Relaxed point defects in ZnGeSb2 (I-42d)

Each is one defect in a periodic cell, named by the atoms that it adds and removes. Nearby atoms may have rearranged, and its site needn't be the most stable one. Unless it was free, the lattice is the bulk crystal's, which may come from another functional.

B in place of one Zn atom (BGe12Sb24Zn11, charge -3), relaxed in HSE06:
48
Lattice="3.0594 -9.1782 -6.081 3.0594 9.1782 -6.081 9.1782 -3.0594 6.081" pbc="T T T"
Zn 6.208 -3.031 -9.245
Zn 6.012 2.97 -9.243
Sb 4.533 -4.504 -7.71
Sb 4.536 1.454 -7.676
Sb 7.663 -1.508 -7.639
Ge 6.026 -6.109 -6.201
Ge 6.066 -0.038 -6.119
Zn 9.146 -2.99 -6.017
Zn 9.046 3.08 -5.939
Sb 14.221 -4.383 -4.854
Sb 4.409 -7.812 -4.83
Sb 7.597 -4.616 -4.615
Sb 4.535 -1.61 -4.6
Sb 10.777 -1.52 -4.576
Sb 4.656 4.539 -4.587
Sb 7.609 1.415 -4.506
Ge 12.307 -3.246 -3.209
Zn 3.055 0.033 -3.158
Ge 6.05 -9.106 -3.129
Zn 9.168 -6.049 -2.99
Ge 6.091 -3.12 -3.041
Zn 9.207 -0.131 -3.015
Ge 6.154 3.038 -3.016
Zn 9.188 6.192 -2.682
Sb 7.407 -7.426 -1.585
Sb 4.602 -4.765 -1.589
Sb 10.61 -4.454 -1.457
Sb 7.582 -1.558 -1.461
Sb 1.544 -1.369 -1.482
Sb 4.568 1.511 -1.538
Sb 10.719 1.506 -1.547
Sb 7.621 4.545 -1.351
Sb 10.974 -10.886 -1.176
Ge 9.071 -9.142 -0.22
B 0.273 -0.098 -0.211
Zn 12.075 -6.145 -0.061
Ge 3.144 -3.049 -0.052
Zn 12.26 -0.034 -0.06
Ge 9.37 3.108 0.047
Ge 8.968 -3.178 0.113
Zn 6.122 0.048 0.076
Sb 10.648 -1.548 1.42
Sb 10.577 -7.652 1.496
Sb 7.727 1.57 1.617
Sb 7.399 -4.565 1.733
Sb 4.666 -1.52 1.67
Ge 9.14 -6.035 3.072
Ge 9.189 -0.127 3.092

B in place of one Zn atom (BGe12Sb24Zn11, charge -2, atomic moments summing to 0.5 μB), relaxed in HSE06:
48
Lattice="3.0594 -9.1782 -6.081 3.0594 9.1782 -6.081 9.1782 -3.0594 6.081" pbc="T T T"
Zn 6.186 -3.013 -9.2
Sb 4.564 -4.554 -7.685
Sb 7.647 -1.52 -7.586
Sb 4.595 1.549 -7.563
Ge 6.048 -6.136 -6.16
Zn 9.251 -3.032 -6.134
B 15.269 -3.043 -6.085
Zn 3.06 3.104 -6.07
Ge 6.068 -0.038 -6.047
Zn 9.171 3.037 -5.904
Sb 4.363 -7.787 -4.774
Sb 7.664 -4.583 -4.687
Sb 13.992 -4.407 -4.708
Sb 10.755 -1.489 -4.613
Sb 4.645 4.622 -4.613
Sb 4.529 -1.584 -4.479
Sb 7.61 1.472 -4.5
Ge 5.997 -9.147 -3.138
Zn 3.042 -6.162 -3.109
Zn 9.111 -6.107 -3.087
Ge 6.17 -3.144 -3.064
Ge 12.32 -3.011 -3.123
Ge 6.094 3.066 -3.051
Zn 9.197 -0.066 -3.029
Zn 2.972 0.009 -2.973
Sb 7.411 -7.489 -1.612
Sb 4.772 -4.84 -1.601
Sb 10.753 -4.61 -1.598
Sb 7.631 -1.551 -1.494
Sb 4.595 1.512 -1.517
Sb 10.713 1.526 -1.541
Sb 7.671 4.562 -1.544
Sb 10.83 -10.904 -1.244
Sb 1.37 -1.291 -1.247
Ge 3.123 -3.087 -0.191
Ge 9.167 -9.075 -0.128
Zn 12.216 -6.152 0.006
Ge 9.21 -3.09 -0.04
Ge 9.232 3.071 0.033
Zn 6.103 -0.004 0.075
Sb 10.72 -1.532 1.5
Sb 10.667 -7.577 1.607
Sb 7.651 -4.545 1.554
Sb 4.549 -1.546 1.553
Sb 7.67 1.466 1.627
Zn 6.16 -3.004 3.114
Ge 9.161 -0.144 3.133
Ge 9.181 -5.989 3.154

Cr in place of one Ge atom (CrGe11Sb24Zn12, charge +2, atomic moments summing to 2.2 μB), relaxed in r2SCAN:
48
Lattice="3.0594 -9.1782 -6.081 3.0594 9.1782 -6.081 9.1782 -3.0594 6.081" pbc="T T T"
Zn 6.114 -0.019 -12.135
Zn 6.135 -3.067 -9.114
Sb 4.604 -4.553 -7.592
Sb 7.654 -1.527 -7.615
Sb 4.572 1.571 -7.63
Zn 9.144 -3.083 -6.108
Zn 3.051 -3.045 -6.061
Cr 6.08 -0.004 -6.106
Ge 12.235 -0.013 -6.055
Ge 6.13 6.105 -6.058
Ge 6.128 -6.128 -6.048
Sb 4.561 -7.665 -4.562
Sb 7.68 -4.581 -4.553
Sb 10.644 -1.54 -4.598
Sb 7.638 1.513 -4.612
Sb 4.565 4.582 -4.562
Sb 13.773 -4.562 -4.544
Sb 4.594 -1.546 -4.55
Zn 9.17 0.021 -3.055
Ge 6.147 -9.198 -3.034
Zn 3.054 -6.115 -3.049
Zn 9.189 -6.127 -3.045
Ge 6.103 -3.084 -3.008
Ge 12.201 -3.032 -3.013
Zn 3.05 -0.047 -3.038
Ge 6.144 3.043 -3.028
Ge 12.244 3.053 -3.017
Sb 4.565 1.506 -1.551
Sb 10.696 -10.741 -1.527
Sb 7.675 -7.626 -1.528
Sb 4.58 -4.647 -1.513
Sb 10.694 -4.619 -1.522
Sb 1.532 -1.504 -1.509
Sb 7.672 -1.509 -1.548
Sb 10.69 1.508 -1.538
Sb 7.661 4.623 -1.534
Zn 6.142 -6.132 0.009
Ge 9.175 -3.065 0.027
Zn 6.142 0.002 -0.029
Zn 12.235 0.02 -0.002
Ge 9.18 3.064 0.021
Sb 10.737 -7.637 1.52
Sb 7.625 -4.603 1.525
Sb 4.645 -1.508 1.483
Sb 10.746 -1.518 1.518
Sb 7.621 1.52 1.503
Zn 6.124 -3.058 3.036
Ge 9.189 -0.005 3.072

Cr in place of one Ge atom (CrGe11Sb24Zn12, atomic moments summing to 2.1 μB), relaxed in r2SCAN:
48
Lattice="3.0594 -9.1782 -6.081 3.0594 9.1782 -6.081 9.1782 -3.0594 6.081" pbc="T T T"
Zn 6.106 -0.014 -12.136
Zn 6.132 -3.068 -9.105
Zn 6.112 3.061 -9.12
Sb 4.588 -4.564 -7.58
Sb 7.675 -1.555 -7.605
Sb 4.567 1.568 -7.604
Cr 6.091 -0.021 -6.152
Ge 6.111 -6.135 -6.07
Zn 9.172 -3.082 -6.075
Zn 3.06 -3.035 -6.061
Zn 9.196 3.017 -6.054
Sb 7.668 -4.593 -4.55
Sb 4.617 -1.511 -4.561
Sb 10.651 -1.513 -4.581
Sb 7.592 1.497 -4.604
Sb 4.563 4.586 -4.56
Sb 4.56 -7.674 -4.537
Sb 13.775 -4.583 -4.526
Ge 6.152 -9.219 -3.055
Zn 9.175 0.038 -3.065
Zn 9.183 -6.121 -3.043
Ge 6.106 -3.077 -3.025
Ge 12.208 -3.022 -3.033
Zn 3.053 -0.03 -3.038
Ge 6.125 3.067 -3.046
Sb 10.715 -10.746 -1.518
Sb 7.658 -7.634 -1.525
Sb 4.592 -4.642 -1.498
Sb 10.702 -4.611 -1.518
Sb 1.531 -1.506 -1.498
Sb 7.665 -1.506 -1.542
Sb 4.581 1.508 -1.535
Sb 10.693 1.514 -1.526
Sb 7.653 4.621 -1.526
Ge 9.184 -9.188 -0.008
Ge 3.068 -3.066 0.001
Ge 9.174 -3.062 0
Zn 6.138 0.012 -0.043
Zn 12.225 0.019 0.009
Ge 9.175 3.073 0.01
Sb 10.738 -7.645 1.523
Sb 7.624 -4.602 1.532
Sb 4.656 -1.53 1.486
Sb 10.738 -1.535 1.529
Sb 7.619 1.528 1.517
Ge 9.191 -6.125 3.047
Zn 6.124 -3.053 3.03
Ge 9.182 0.004 3.043

Cr in place of one Ge atom (CrGe11Sb24Zn12, charge -2, atomic moments summing to 3.2 μB), relaxed in r2SCAN:
48
Lattice="3.0594 -9.1782 -6.081 3.0594 9.1782 -6.081 9.1782 -3.0594 6.081" pbc="T T T"
Zn 6.1 -0.003 -12.104
Zn 6.152 -3.088 -9.151
Ge 9.187 -0.066 -9.148
Sb 7.566 -1.515 -7.653
Sb 4.633 1.517 -7.655
Sb 4.591 -4.551 -7.594
Ge 6.117 -6.143 -6.096
Zn 3.054 -3.033 -6.058
Zn 9.068 -3.016 -6.12
Cr 6.115 0.02 -6.071
Ge 12.206 -0.017 -6.095
Zn 3.147 3.02 -6.1
Ge 6.144 6.089 -6.072
Zn 9.206 3.021 -5.993
Sb 7.649 -4.589 -4.554
Sb 4.588 -1.558 -4.567
Sb 10.595 -1.508 -4.588
Sb 4.565 -7.642 -4.531
Sb 13.753 -4.59 -4.521
Sb 7.655 1.541 -4.535
Sb 4.596 4.553 -4.55
Zn 2.999 -6.076 -3.069
Ge 12.197 -2.983 -3.072
Zn 9.174 -6.115 -3.037
Ge 6.051 -3.103 -3.024
Zn 3.06 -0.092 -3.047
Zn 9.189 0.076 -3.034
Ge 6.188 3.086 -3.016
Ge 12.249 3.055 -3.012
Sb 7.67 -1.537 -1.57
Sb 4.591 1.506 -1.563
Sb 10.718 -10.738 -1.516
Sb 7.63 -7.636 -1.531
Sb 4.594 -4.693 -1.477
Sb 10.719 -4.598 -1.538
Sb 1.526 -1.506 -1.456
Sb 10.733 1.488 -1.471
Sb 7.64 4.668 -1.463
Zn 6.154 -0.002 -0.071
Ge 9.19 -3.059 -0.003
Ge 9.179 3.072 0.003
Sb 10.697 -7.622 1.479
Sb 7.645 -4.589 1.543
Sb 4.672 -1.525 1.477
Sb 10.771 -1.542 1.52
Sb 7.62 1.522 1.516
Zn 6.122 -3.056 3.039
Ge 9.203 -0.006 3.028

Cr in place of one Ge atom (CrGe11Sb24Zn12, charge -4, atomic moments summing to 2.2 μB), loosely relaxed in r2SCAN:
48
Lattice="3.0594 -9.1782 -6.081 3.0594 9.1782 -6.081 9.1782 -3.0594 6.081" pbc="T T T"
Zn 6.08 -0.019 -12.06
Zn 6.109 -3.079 -9.119
Ge 9.121 -0.162 -9.122
Sb 4.573 -4.58 -7.613
Sb 4.779 1.587 -7.597
Sb 7.41 -1.548 -7.508
Ge 6.101 -6.143 -6.091
Zn 9.049 -3.014 -6.111
Ge 12.189 -0.04 -6.115
Zn 3.193 3.01 -6.063
Cr 6.068 0.038 -5.982
Zn 9.223 3.004 -6.032
Sb 7.673 -4.614 -4.554
Sb 4.552 -1.569 -4.551
Sb 10.571 -1.496 -4.597
Sb 4.571 -7.646 -4.529
Sb 13.726 -4.586 -4.481
Sb 7.641 1.575 -4.531
Sb 4.587 4.612 -4.534
Zn 3.027 -6.032 -3.128
Ge 6.079 -3.102 -3.05
Zn 9.204 0.108 -3.064
Zn 9.193 -6.154 -3.05
Ge 12.244 -2.895 -3.03
Zn 3.032 -0.109 -2.999
Ge 12.235 3.021 -2.994
Ge 6.165 3.129 -3.022
Sb 7.618 -7.674 -1.569
Sb 10.742 -4.591 -1.578
Sb 7.706 -1.535 -1.614
Sb 4.579 1.522 -1.573
Sb 10.729 -10.77 -1.51
Sb 4.613 -4.685 -1.503
Sb 7.616 4.73 -1.491
Sb 1.51 -1.531 -1.413
Sb 10.739 1.435 -1.426
Zn 6.181 0.004 -0.138
Zn 12.226 -6.094 -0.005
Ge 3.141 -3.078 0.021
Ge 9.199 -3.077 -0.021
Ge 9.176 3.109 -0.026
Sb 10.668 -7.617 1.449
Sb 7.648 -4.609 1.539
Sb 10.793 -1.569 1.513
Sb 4.744 -1.499 1.451
Sb 7.638 1.515 1.455
Zn 6.135 -3.046 3.016
Ge 9.188 -0.039 2.991

Cr in place of one Ge atom (CrGe11Sb24Zn12, charge -3, atomic moments summing to 3.7 μB), relaxed in r2SCAN:
48
Lattice="3.0594 -9.1782 -6.081 3.0594 9.1782 -6.081 9.1782 -3.0594 6.081" pbc="T T T"
Zn 6.089 -0.002 -12.092
Zn 6.201 -3.072 -9.134
Ge 9.2 -0.098 -9.147
Zn 6.031 3.071 -9.116
Sb 4.603 -4.541 -7.598
Sb 7.627 -1.539 -7.619
Sb 4.566 1.531 -7.607
Ge 6.106 -6.146 -6.085
Zn 3.063 -3.006 -6.069
Zn 9.109 -3.042 -6.13
Cr 6.115 0.007 -6.108
Ge 12.196 -0.006 -6.093
Zn 3.113 3.045 -6.12
Ge 6.144 6.088 -6.077
Zn 9.166 2.995 -5.988
Sb 7.654 -4.592 -4.56
Sb 4.579 -1.513 -4.573
Sb 10.577 -1.497 -4.592
Sb 4.593 4.548 -4.562
Sb 4.564 -7.656 -4.504
Sb 13.754 -4.579 -4.481
Sb 7.64 1.48 -4.532
Ge 6.04 -3.095 -3.051
Ge 12.18 -2.953 -3.07
Zn 9.17 -6.129 -3.048
Zn 3.057 -0.089 -3.031
Zn 9.205 0.099 -3.015
Ge 6.203 3.075 -3.037
Ge 12.253 3.056 -3.022
Sb 10.71 -4.595 -1.555
Sb 7.679 -1.542 -1.586
Sb 4.59 1.518 -1.561
Sb 10.713 -10.73 -1.512
Sb 7.619 -7.637 -1.538
Sb 4.586 -4.694 -1.484
Sb 10.735 1.523 -1.451
Sb 7.653 4.653 -1.47
Sb 1.513 -1.502 -1.447
Zn 6.16 -0.009 -0.09
Ge 9.19 -3.059 -0.007
Ge 9.191 3.095 0.008
Sb 10.716 -7.622 1.472
Sb 7.641 -4.602 1.529
Sb 4.692 -1.534 1.463
Sb 10.776 -1.537 1.523
Sb 7.627 1.519 1.502
Zn 6.133 -3.066 3.038
Ge 9.207 -0.005 3.029

Cr in place of one Ge atom (CrGe11Sb24Zn12, charge -1, atomic moments summing to 2.7 μB), relaxed in r2SCAN:
48
Lattice="3.0594 -9.1782 -6.081 3.0594 9.1782 -6.081 9.1782 -3.0594 6.081" pbc="T T T"
Zn 6.113 -0.017 -12.119
Zn 6.141 -3.058 -9.104
Ge 9.182 -0.052 -9.105
Zn 6.092 3.049 -9.096
Sb 4.582 -4.567 -7.589
Sb 7.597 -1.525 -7.571
Sb 4.615 1.518 -7.564
Ge 6.113 -6.155 -6.096
Zn 9.123 -3.065 -6.093
Ge 12.212 -0.043 -6.08
Zn 3.091 3.091 -6.097
Cr 6.109 0.003 -6.003
Sb 7.656 -4.612 -4.561
Sb 4.538 -1.61 -4.626
Sb 10.62 -1.538 -4.567
Sb 7.687 1.602 -4.624
Sb 4.576 4.601 -4.555
Sb 4.564 -7.665 -4.526
Sb 13.767 -4.584 -4.519
Ge 6.071 -3.088 -3.062
Zn 3.073 -0.062 -3.082
Zn 9.159 0.054 -3.081
Ge 6.162 3.083 -3.062
Zn 9.18 -6.124 -3.044
Ge 12.216 -3.01 -3.02
Sb 7.642 -1.509 -1.57
Sb 4.597 1.5 -1.574
Sb 10.721 -10.751 -1.508
Sb 7.661 -7.64 -1.52
Sb 4.605 -4.652 -1.494
Sb 10.7 -4.614 -1.525
Sb 1.54 -1.502 -1.497
Sb 10.694 1.514 -1.524
Sb 7.643 4.641 -1.505
Zn 12.169 -6.169 0.016
Zn 6.207 -6.093 0.034
Ge 3.085 -3.063 0.002
Ge 9.195 -3.028 -0.026
Zn 6.136 0.013 -0.045
Ge 9.177 3.077 0.005
Sb 10.698 -7.689 1.529
Sb 7.666 -4.553 1.528
Sb 4.651 -1.514 1.503
Sb 10.766 -1.518 1.507
Sb 7.627 1.526 1.518
Ge 9.19 -6.119 3.047
Zn 6.125 -3.052 3.036
Ge 9.192 -0.009 3.033

Cr in place of one Ge atom (CrGe11Sb24Zn12, atomic moments summing to 2.2 μB), relaxed in HSE06:
48
Lattice="3.0594 -9.1782 -6.081 3.0594 9.1782 -6.081 9.1782 -3.0594 6.081" pbc="T T T"
Zn 6.108 -0.004 -12.142
Zn 6.136 -3.064 -9.125
Sb 4.597 -4.583 -7.591
Sb 7.688 -1.544 -7.634
Sb 4.56 1.545 -7.626
Ge 6.113 -6.133 -6.075
Zn 9.159 -3.073 -6.077
Zn 3.07 -3.037 -6.074
Cr 6.112 -0.011 -6.102
Ge 12.232 -0.01 -6.092
Zn 9.187 3.028 -6.061
Zn 3.059 3.064 -6.078
Sb 7.644 -4.597 -4.552
Sb 10.66 -1.516 -4.585
Sb 4.59 4.58 -4.569
Sb 4.588 -7.67 -4.541
Sb 13.754 -4.577 -4.538
Sb 4.61 -1.536 -4.523
Sb 7.607 1.532 -4.55
Ge 6.154 -9.217 -3.062
Zn 3.049 -6.118 -3.049
Zn 9.182 -6.12 -3.041
Ge 6.106 -3.085 -3.022
Ge 12.205 -3.023 -3.044
Zn 3.045 -0.023 -3.032
Zn 9.179 0.02 -3.047
Ge 12.247 3.048 -3.04
Ge 6.125 3.079 -3.028
Sb 10.711 -10.719 -1.52
Sb 7.65 -7.653 -1.526
Sb 4.583 -4.625 -1.502
Sb 10.705 -4.588 -1.519
Sb 1.521 -1.531 -1.499
Sb 7.659 -1.537 -1.534
Sb 4.582 1.53 -1.531
Sb 10.701 1.528 -1.518
Sb 7.651 4.609 -1.512
Ge 3.069 -3.065 -0.004
Ge 9.177 -3.063 0
Zn 6.136 0.01 -0.036
Ge 9.176 3.07 0.009
Sb 10.713 -7.644 1.508
Sb 7.649 -4.598 1.527
Sb 4.633 -1.532 1.483
Sb 10.717 -1.534 1.526
Sb 7.643 1.527 1.521
Zn 6.121 -3.057 3.029
Ge 9.186 0.002 3.041

Cr in place of one Ge atom (CrGe11Sb24Zn12, charge -1, atomic moments summing to 2.7 μB), relaxed in HSE06:
48
Lattice="3.0594 -9.1782 -6.081 3.0594 9.1782 -6.081 9.1782 -3.0594 6.081" pbc="T T T"
Zn 6.119 -0.011 -12.13
Zn 6.144 -3.063 -9.119
Ge 9.179 -0.05 -9.109
Zn 6.089 3.051 -9.1
Sb 4.588 -4.592 -7.597
Sb 7.617 -1.534 -7.602
Sb 4.587 1.502 -7.597
Ge 6.118 -6.154 -6.101
Zn 9.125 -3.058 -6.078
Ge 12.202 -0.041 -6.076
Zn 3.093 3.075 -6.091
Cr 6.119 0.009 -6.02
Sb 7.629 -4.613 -4.557
Sb 4.555 -1.63 -4.631
Sb 10.632 -1.53 -4.556
Sb 7.678 1.623 -4.599
Sb 4.603 4.589 -4.557
Sb 4.591 -7.659 -4.531
Sb 13.752 -4.579 -4.526
Ge 6.063 -3.091 -3.06
Zn 3.089 -0.066 -3.096
Zn 9.154 0.065 -3.065
Zn 9.173 -6.128 -3.041
Ge 12.208 -3.019 -3.033
Ge 6.179 3.096 -3.046
Sb 7.637 -1.534 -1.567
Sb 4.603 1.527 -1.576
Sb 10.716 -10.719 -1.508
Sb 7.648 -7.662 -1.515
Sb 4.599 -4.633 -1.489
Sb 10.701 -4.596 -1.523
Sb 1.546 -1.52 -1.501
Sb 10.706 1.536 -1.508
Sb 7.646 4.633 -1.482
Zn 12.178 -6.181 0.011
Zn 6.199 -6.086 0.042
Ge 3.08 -3.064 0.004
Ge 9.194 -3.029 -0.026
Zn 6.129 0.011 -0.039
Ge 9.18 3.078 0.011
Sb 10.672 -7.686 1.521
Sb 7.692 -4.547 1.532
Sb 4.624 -1.516 1.505
Sb 10.741 -1.524 1.51
Sb 7.646 1.526 1.519
Ge 9.193 -6.117 3.049
Zn 6.122 -3.051 3.043
Ge 9.192 -0.011 3.031

Cr in place of one Ge atom (CrGe11Sb24Zn12, charge -2, atomic moments summing to 3.3 μB), relaxed in HSE06:
48
Lattice="3.0594 -9.1782 -6.081 3.0594 9.1782 -6.081 9.1782 -3.0594 6.081" pbc="T T T"
Zn 6.103 -0.005 -12.116
Zn 6.164 -3.089 -9.165
Ge 9.184 -0.06 -9.155
Sb 7.585 -1.505 -7.68
Sb 4.62 1.495 -7.682
Sb 4.601 -4.571 -7.599
Ge 6.123 -6.137 -6.097
Zn 3.064 -3.033 -6.064
Zn 9.073 -3 -6.117
Cr 6.117 0.009 -6.07
Ge 12.198 -0.015 -6.095
Zn 3.148 3 -6.107
Ge 6.138 6.087 -6.077
Zn 9.192 3.021 -5.992
Sb 7.627 -4.583 -4.553
Sb 10.61 -1.5 -4.58
Sb 4.616 4.542 -4.561
Sb 4.589 -7.64 -4.54
Sb 13.735 -4.585 -4.524
Sb 4.6 -1.594 -4.536
Sb 7.653 1.555 -4.505
Zn 2.985 -6.08 -3.078
Ge 12.191 -2.985 -3.08
Zn 3.076 -0.094 -3.051
Zn 9.168 -6.113 -3.037
Ge 6.049 -3.115 -3.01
Zn 9.187 0.083 -3.013
Ge 6.197 3.092 -3.013
Ge 12.246 3.055 -3.02
Zn 9.177 6.12 -3.035
Sb 7.661 -1.558 -1.558
Sb 4.599 1.536 -1.56
Sb 10.715 -10.71 -1.514
Sb 7.622 -7.658 -1.531
Sb 4.586 -4.681 -1.475
Sb 10.719 -4.573 -1.538
Sb 1.525 -1.529 -1.467
Sb 10.745 1.516 -1.456
Sb 7.635 4.653 -1.45
Zn 6.146 0.002 -0.056
Ge 9.189 -3.055 -0.004
Ge 9.181 3.076 0.003
Sb 10.673 -7.618 1.462
Sb 7.666 -4.583 1.537
Sb 4.64 -1.528 1.479
Sb 10.749 -1.548 1.524
Sb 7.647 1.527 1.521
Ge 9.208 -0.006 3.03

Cr in place of one Ge atom (CrGe11Sb24Zn12, charge +2, atomic moments summing to 2.3 μB), relaxed in HSE06:
48
Lattice="3.0594 -9.1782 -6.081 3.0594 9.1782 -6.081 9.1782 -3.0594 6.081" pbc="T T T"
Zn 6.114 -0.009 -12.14
Zn 6.136 -3.073 -9.138
Sb 7.679 -1.532 -7.651
Sb 4.568 1.553 -7.654
Sb 4.613 -4.574 -7.603
Zn 9.148 -3.079 -6.092
Zn 3.063 -3.045 -6.076
Cr 6.106 -0.008 -6.087
Ge 12.226 -0.009 -6.055
Zn 9.19 3.041 -6.067
Zn 3.063 3.062 -6.086
Ge 6.129 6.11 -6.062
Ge 6.122 -6.128 -6.048
Sb 4.585 -7.665 -4.558
Sb 7.652 -4.578 -4.553
Sb 13.752 -4.553 -4.551
Sb 10.662 -1.54 -4.597
Sb 7.629 1.542 -4.564
Sb 4.595 4.569 -4.573
Sb 4.601 -1.569 -4.526
Zn 3.045 -6.109 -3.059
Ge 6.154 -9.197 -3.039
Zn 9.19 -6.121 -3.044
Ge 6.099 -3.089 -2.998
Ge 12.2 -3.033 -3.017
Zn 3.047 -0.038 -3.043
Zn 9.17 0.006 -3.048
Ge 12.238 3.047 -3.014
Ge 6.138 3.055 -3.007
Sb 10.684 -10.715 -1.529
Sb 7.672 -7.641 -1.53
Sb 4.571 -4.635 -1.508
Sb 10.693 -4.594 -1.522
Sb 1.53 -1.522 -1.514
Sb 7.671 -1.537 -1.545
Sb 4.559 1.53 -1.545
Sb 10.687 1.519 -1.531
Sb 7.662 4.609 -1.521
Ge 9.177 -3.061 0.028
Zn 6.147 0.005 -0.027
Ge 9.184 3.063 0.024
Sb 10.711 -7.624 1.504
Sb 7.648 -4.606 1.519
Sb 4.626 -1.504 1.475
Sb 10.723 -1.513 1.515
Sb 7.647 1.521 1.507
Zn 6.119 -3.063 3.031
Ge 9.188 -0.009 3.075

Cr in place of one Ge atom (CrGe11Sb24Zn12, charge -4, atomic moments summing to 2.3 μB), loosely relaxed in HSE06:
48
Lattice="3.0594 -9.1782 -6.081 3.0594 9.1782 -6.081 9.1782 -3.0594 6.081" pbc="T T T"
Zn 6.13 -3.089 -9.164
Ge 9.149 -0.073 -9.146
Sb 4.693 1.516 -7.739
Sb 4.6 -4.6 -7.638
Sb 7.543 -1.527 -7.639
Zn 3.212 2.987 -6.151
Ge 6.115 -6.139 -6.115
Zn 3.085 -3.068 -6.078
Zn 9.067 -3.002 -6.079
Zn 15.262 -3.024 -6.057
Ge 12.129 -0.099 -6.061
Cr 6.091 0.02 -6.066
Zn 9.168 3.009 -6.052
Sb 4.574 -7.622 -4.556
Sb 4.622 4.581 -4.583
Sb 7.65 -4.639 -4.542
Sb 13.723 -4.555 -4.53
Sb 4.637 -1.632 -4.536
Sb 10.508 -1.494 -4.473
Sb 7.636 1.564 -4.504
Zn 2.966 -6.022 -3.172
Ge 12.169 -2.975 -3.055
Zn 9.199 -6.163 -3.01
Ge 6.082 -3.153 -3.014
Zn 3.103 -0.169 -3.009
Ge 6.184 3.131 -3.025
Ge 12.211 3.072 -3.037
Zn 9.087 0.094 -2.916
Sb 4.601 1.546 -1.588
Sb 10.728 -10.672 -1.516
Sb 7.617 -7.704 -1.533
Sb 4.553 -4.68 -1.511
Sb 10.72 -4.587 -1.516
Sb 7.613 -1.577 -1.483
Sb 7.651 4.692 -1.468
Sb 1.51 -1.544 -1.427
Sb 10.729 1.509 -1.436
Ge 3.146 -3.031 0.033
Ge 9.236 -3.039 0.032
Zn 6.128 0.072 -0.032
Ge 9.174 3.103 -0.002
Sb 10.589 -7.6 1.409
Sb 7.633 -4.582 1.48
Sb 10.934 -1.604 1.491
Sb 4.719 -1.47 1.548
Sb 7.671 1.557 1.504
Ge 9.268 -0.079 2.941
Zn 6.173 -3.039 3.062

Cr in place of one Ge atom (CrGe11Sb24Zn12, charge -3, atomic moments summing to 3.8 μB), relaxed in HSE06:
48
Lattice="3.0594 -9.1782 -6.081 3.0594 9.1782 -6.081 9.1782 -3.0594 6.081" pbc="T T T"
Zn 6.094 -0.003 -12.083
Zn 6.206 -3.074 -9.14
Ge 9.205 -0.1 -9.15
Zn 6.012 3.069 -9.12
Sb 4.599 -4.563 -7.597
Sb 7.643 -1.53 -7.638
Sb 4.547 1.521 -7.612
Ge 6.111 -6.148 -6.096
Zn 3.067 -3.011 -6.061
Zn 9.11 -3.032 -6.131
Cr 6.114 -0.001 -6.099
Ge 12.192 -0.012 -6.102
Zn 3.106 3.042 -6.112
Zn 9.168 2.998 -5.979
Sb 7.619 -4.589 -4.564
Sb 10.594 -1.49 -4.59
Sb 4.625 4.547 -4.561
Sb 4.595 -7.645 -4.503
Sb 13.719 -4.584 -4.487
Sb 4.595 -1.538 -4.549
Sb 7.638 1.488 -4.516
Ge 12.178 -2.946 -3.07
Zn 9.157 -6.118 -3.046
Ge 6.036 -3.101 -3.041
Zn 3.065 -0.089 -3.038
Zn 9.205 0.105 -3.003
Ge 6.22 3.07 -3.035
Sb 10.721 -4.578 -1.555
Sb 7.662 -1.556 -1.58
Sb 4.602 1.541 -1.563
Sb 10.723 -10.711 -1.51
Sb 7.613 -7.655 -1.538
Sb 4.593 -4.688 -1.489
Sb 1.51 -1.518 -1.452
Sb 7.647 4.644 -1.466
Sb 10.75 1.548 -1.447
Zn 6.16 0.001 -0.075
Ge 3.086 -3.098 -0.013
Ge 9.186 -3.06 -0.027
Ge 9.185 3.09 -0.002
Sb 10.682 -7.626 1.459
Sb 7.675 -4.589 1.527
Sb 10.739 -1.552 1.52
Sb 4.661 -1.54 1.454
Sb 7.653 1.531 1.518
Zn 6.133 -3.064 3.036
Ge 9.21 -0.006 3.03
Ge 9.198 -6.121 3.055
